Relaxed structures: RuB

In RuB, one Ru atom in 18 was replaced by Mg, V or W. All runs used one cell of 36 atoms, in which the atoms and the lattice relaxed.

Mg substituting for Ru in RuB (P-6m2), 1 in 18, relaxed in r2SCAN:
{"group": "R3m", "cell": {"a": 8.606, "c": 17.096}, "sites": [["B", "9b", 0.1015, 0.5508, 0.754], ["B", "9b", 0.1016, 0.5508, 0.5792], ["B", "9b", 0.11, 0.555, 0.415], ["B", "9b", 0.1101, 0.2202, 0.4163], ["B", "9b", 0.1102, 0.5551, 0.2518], ["B", "9b", 0.1106, 0.2212, 0.2505], ["Mg", "3a", 0, 0, 0.9997], ["Ru", "3a", 0, 0, 0.1652], ["Ru", "3a", 0, 0, 0.3329], ["Ru", "3a", 0, 0, 0.5001], ["Ru", "3a", 0, 0, 0.6668], ["Ru", "3a", 0, 0, 0.8345], ["Ru", "18c", 0.0002, 0.3322, 0.5], ["Ru", "18c", 0.0008, 0.3352, 0.6667]]}

Mg substituting for Ru in RuB (P-6m2), 1 in 18, relaxed in PBEsol:
{"group": "R3m", "cell": {"a": 8.551, "c": 17.071}, "sites": [["B", "9b", 0.1018, 0.5509, 0.7537], ["B", "9b", 0.1018, 0.5509, 0.5795], ["B", "9b", 0.1101, 0.2202, 0.4163], ["B", "9b", 0.1102, 0.5551, 0.4153], ["B", "9b", 0.1102, 0.5551, 0.2516], ["B", "9b", 0.1105, 0.221, 0.2504], ["Mg", "3a", 0, 0, 0.9998], ["Ru", "3a", 0, 0, 0.1653], ["Ru", "3a", 0, 0, 0.333], ["Ru", "3a", 0, 0, 0.5002], ["Ru", "3a", 0, 0, 0.6667], ["Ru", "3a", 0, 0, 0.8343], ["Ru", "18c", 0.0003, 0.3324, 0.5], ["Ru", "18c", 0.0004, 0.3348, 0.6667]]}

Mg substituting for Ru in RuB (P-6m2), 1 in 18, relaxed in HSE06:
{"group": "R3m", "cell": {"a": 8.534, "c": 17.053}, "sites": [["B", "9b", 0.1018, 0.5509, 0.7542], ["B", "9b", 0.1022, 0.5511, 0.579], ["B", "9b", 0.1096, 0.5548, 0.4144], ["B", "9b", 0.1099, 0.5549, 0.2523], ["B", "9b", 0.1099, 0.2198, 0.4163], ["B", "9b", 0.1107, 0.2214, 0.2506], ["Mg", "3a", 0, 0, 0.9998], ["Ru", "3a", 0, 0, 0.1657], ["Ru", "3a", 0, 0, 0.333], ["Ru", "3a", 0, 0, 0.5001], ["Ru", "3a", 0, 0, 0.6666], ["Ru", "3a", 0, 0, 0.834], ["Ru", "18c", 0.0002, 0.3323, 0.5], ["Ru", "18c", 0.0012, 0.3318, 0]]}

Mg substituting for Ru in RuB (P-6m2), 1 in 18, relaxed in HISS:
{"group": "R3m", "cell": {"a": 8.496, "c": 17.009}, "sites": [["B", "9b", 0.1017, 0.5509, 0.7546], ["B", "9b", 0.1026, 0.5513, 0.5787], ["B", "9b", 0.1093, 0.5547, 0.414], ["B", "9b", 0.1097, 0.2193, 0.4164], ["B", "9b", 0.1098, 0.5549, 0.2527], ["B", "9b", 0.1108, 0.2215, 0.2504], ["Mg", "3a", 0, 0, 0.9999], ["Ru", "3a", 0, 0, 0.1658], ["Ru", "3a", 0, 0, 0.333], ["Ru", "3a", 0, 0, 0.5002], ["Ru", "3a", 0, 0, 0.6666], ["Ru", "3a", 0, 0, 0.8339], ["Ru", "18c", 0.0003, 0.3321, 0.5], ["Ru", "18c", 0.0013, 0.3312, 0]]}

V substituting for Ru in RuB (P-6m2), 1 in 18, relaxed in r2SCAN:
{"group": "R3m", "cell": {"a": 8.569, "c": 17.076}, "sites": [["B", "9b", 0.1099, 0.5549, 0.5815], ["B", "9b", 0.1099, 0.555, 0.7517], ["B", "9b", 0.1103, 0.5551, 0.4159], ["B", "9b", 0.1105, 0.5552, 0.2508], ["B", "9b", 0.1107, 0.2215, 0.4164], ["B", "9b", 0.111, 0.2219, 0.2501], ["Ru", "3a", 0, 0, 0.1663], ["Ru", "3a", 0, 0, 0.3333], ["Ru", "3a", 0, 0, 0.4999], ["Ru", "3a", 0, 0, 0.6667], ["Ru", "3a", 0, 0, 0.8343], ["Ru", "18c", 0.0001, 0.3328, 0.5], ["Ru", "18c", 0.0028, 0.336, 0.6666], ["V", "3a", 0, 0, 0.0008]]}

V substituting for Ru in RuB (P-6m2), 1 in 18, relaxed in PBEsol:
{"group": "R3m", "cell": {"a": 8.517, "c": 17.044}, "sites": [["B", "9b", 0.1102, 0.5551, 0.7516], ["B", "9b", 0.1102, 0.5551, 0.5817], ["B", "9b", 0.1103, 0.5551, 0.416], ["B", "9b", 0.1105, 0.5552, 0.2506], ["B", "9b", 0.1108, 0.2216, 0.4164], ["B", "9b", 0.111, 0.222, 0.2502], ["Ru", "3a", 0, 0, 0.1662], ["Ru", "3a", 0, 0, 0.3333], ["Ru", "3a", 0, 0, 0.4999], ["Ru", "3a", 0, 0, 0.6667], ["Ru", "3a", 0, 0, 0.8342], ["Ru", "18c", 0.0001, 0.3329, 0.5], ["Ru", "18c", 0.0027, 0.336, 0.6666], ["V", "3a", 0, 0, 0.0006]]}

V substituting for Ru in RuB (P-6m2), 1 in 18, relaxed in HSE06:
{"group": "R3m", "cell": {"a": 8.483, "c": 17.071}, "sites": [["B", "9b", 0.1096, 0.5548, 0.2512], ["B", "9b", 0.1099, 0.555, 0.4154], ["B", "9b", 0.1101, 0.2202, 0.9151], ["B", "9b", 0.1102, 0.2204, 0.0843], ["B", "9b", 0.1107, 0.2214, 0.4167], ["B", "9b", 0.1108, 0.2216, 0.2502], ["Ru", "3a", 0, 0, 0.1678], ["Ru", "3a", 0, 0, 0.334], ["Ru", "3a", 0, 0, 0.5002], ["Ru", "3a", 0, 0, 0.6663], ["Ru", "3a", 0, 0, 0.8329], ["Ru", "18c", 0.0001, 0.331, 0.9999], ["Ru", "18c", 0.0004, 0.3336, 0.1666], ["V", "3a", 0, 0, 0.0014]]}

V substituting for Ru in RuB (P-6m2), 1 in 18, relaxed in HISS:
{"group": "R3m", "cell": {"a": 8.435, "c": 17.071}, "sites": [["B", "9b", 0.1085, 0.2169, 0.0838], ["B", "9b", 0.1085, 0.217, 0.9153], ["B", "9b", 0.1087, 0.5544, 0.2516], ["B", "9b", 0.1092, 0.5546, 0.4148], ["B", "9b", 0.1106, 0.2213, 0.4171], ["B", "9b", 0.1109, 0.2217, 0.2502], ["Ru", "3a", 0, 0, 0.1689], ["Ru", "3a", 0, 0, 0.3344], ["Ru", "3a", 0, 0, 0.5004], ["Ru", "3a", 0, 0, 0.666], ["Ru", "3a", 0, 0, 0.8317], ["Ru", "18c", 0, 0.3331, 0.1666], ["Ru", "18c", 0.0004, 0.3314, 0.9999], ["V", "3a", 0, 0, 0.0014]]}

W substituting for Ru in RuB (P-6m2), 1 in 18, relaxed in r2SCAN:
{"group": "R3m", "cell": {"a": 8.579, "c": 17.156}, "sites": [["B", "9b", 0.1094, 0.5547, 0.752], ["B", "9b", 0.1095, 0.5547, 0.5812], ["B", "9b", 0.1108, 0.2217, 0.4166], ["B", "9b", 0.1109, 0.5555, 0.2506], ["B", "9b", 0.111, 0.5555, 0.4159], ["B", "9b", 0.111, 0.222, 0.2502], ["Ru", "3a", 0, 0, 0.1685], ["Ru", "3a", 0, 0, 0.334], ["Ru", "3a", 0, 0, 0.4999], ["Ru", "3a", 0, 0, 0.666], ["Ru", "3a", 0, 0, 0.8319], ["Ru", "18c", 0.0001, 0.3327, 0.5], ["Ru", "18c", 0.0011, 0.3342, 0.6667], ["W", "3a", 0, 0, 0.0003]]}

W substituting for Ru in RuB (P-6m2), 1 in 18, relaxed in PBEsol:
{"group": "R3m", "cell": {"a": 8.531, "c": 17.115}, "sites": [["B", "9b", 0.1088, 0.5544, 0.752], ["B", "9b", 0.1089, 0.5545, 0.5812], ["B", "9b", 0.1109, 0.2217, 0.4165], ["B", "9b", 0.1109, 0.5555, 0.416], ["B", "9b", 0.111, 0.5555, 0.2505], ["B", "9b", 0.111, 0.222, 0.2502], ["Ru", "3a", 0, 0, 0.1681], ["Ru", "3a", 0, 0, 0.3339], ["Ru", "3a", 0, 0, 0.4999], ["Ru", "3a", 0, 0, 0.6661], ["Ru", "3a", 0, 0, 0.8322], ["Ru", "18c", 0.0002, 0.3327, 0.5], ["Ru", "18c", 0.0011, 0.3342, 0.6667], ["W", "3a", 0, 0, 0.0003]]}

W substituting for Ru in RuB (P-6m2), 1 in 18, relaxed in HSE06:
{"group": "R3m", "cell": {"a": 8.504, "c": 17.129}, "sites": [["B", "9b", 0.11, 0.555, 0.7519], ["B", "9b", 0.1103, 0.5552, 0.5811], ["B", "9b", 0.1104, 0.5552, 0.2509], ["B", "9b", 0.1108, 0.5554, 0.4155], ["B", "9b", 0.1108, 0.2216, 0.4167], ["B", "9b", 0.1109, 0.2218, 0.2503], ["Ru", "3a", 0, 0, 0.1691], ["Ru", "3a", 0, 0, 0.3343], ["Ru", "3a", 0, 0, 0.5], ["Ru", "3a", 0, 0, 0.6658], ["Ru", "3a", 0, 0, 0.8312], ["Ru", "18c", 0.0001, 0.3328, 0.5], ["Ru", "18c", 0.0011, 0.3343, 0.6667], ["W", "3a", 0, 0, 0.0003]]}

W substituting for Ru in RuB (P-6m2), 1 in 18, relaxed in HISS:
{"group": "R3m", "cell": {"a": 8.466, "c": 17.086}, "sites": [["B", "9b", 0.1101, 0.555, 0.2511], ["B", "9b", 0.1102, 0.5551, 0.752], ["B", "9b", 0.1106, 0.5553, 0.4152], ["B", "9b", 0.1107, 0.5553, 0.581], ["B", "9b", 0.1107, 0.2214, 0.4169], ["B", "9b", 0.1109, 0.2217, 0.2503], ["Ru", "3a", 0, 0, 0.1693], ["Ru", "3a", 0, 0, 0.3343], ["Ru", "3a", 0, 0, 0.5001], ["Ru", "3a", 0, 0, 0.6657], ["Ru", "3a", 0, 0, 0.831], ["Ru", "18c", 0.0001, 0.3328, 0.5], ["Ru", "18c", 0.0013, 0.3345, 0.6667], ["W", "3a", 0, 0, 0.0004]]}
